Relaxed structures: I4/mcm W5Si3(100) on I-42d SiO2(001)

1 cell of W5Si3(100) on 2 of SiO2(001), with [001] along [100]; the film is strained by +1.8% and −0.8% in the plane and −0.2% along its normal. The learned potential PET-MAD placed the film on the substrate, for up to three pairs of terminations. DFT then relaxed up to 6 Å on each side of the interface, with the rest of the substrate held and the rest of the film rigid, and the same atoms of each slab alone.

The strained slab of I4/mcm W5Si3(100) alone (18 Si and 30 W atoms), relaxed in r2SCAN+rVV10:
48
Lattice="4.8856 0 0 0 9.7713 0 0 0 28" pbc="T T F"
W 3.026 6.159 6.956
W 0.583 7.565 6.956
Si 0.583 5.071 7.451
Si 3.026 8.652 7.451
W 3.026 4.206 8.598
W 0.583 9.518 8.597
Si 1.804 1.976 8.966
Si 4.247 1.976 8.964
W 1.804 6.862 9.261
W 4.247 6.862 9.261
W 0.583 4.164 9.923
W 3.026 9.561 9.922
Si 3.026 5.202 10.87
Si 0.583 8.522 10.867
W 0.582 1.296 11.321
W 3.026 2.656 11.322
W 0.583 6.096 11.863
W 3.026 7.628 11.863
Si 3.026 0.339 12.394
Si 0.585 3.614 12.393
W 3.026 4.683 13.286
W 0.583 9.043 13.28
W 1.803 1.975 14
W 4.248 1.978 13.999
Si 1.805 6.864 14.001
Si 4.247 6.864 14.001
W 0.58 4.68 14.715
W 3.029 9.046 14.72
Si 0.584 0.333 15.61
Si 3.024 3.619 15.609
W 3.027 6.103 16.123
W 0.585 7.623 16.127
W 3.028 1.299 16.702
W 0.581 2.655 16.699
Si 0.582 5.192 17.113
Si 3.031 8.531 17.116
W 3.026 4.14 18.075
W 0.584 9.588 18.08
W 1.807 6.862 18.698
W 4.249 6.86 18.703
Si 1.804 1.979 19.05
Si 4.247 1.979 19.052
W 0.587 4.233 19.423
W 3.026 9.495 19.422
Si 3.027 5.053 20.448
Si 0.589 8.666 20.449
W 0.586 6.225 21.078
W 3.028 7.497 21.079
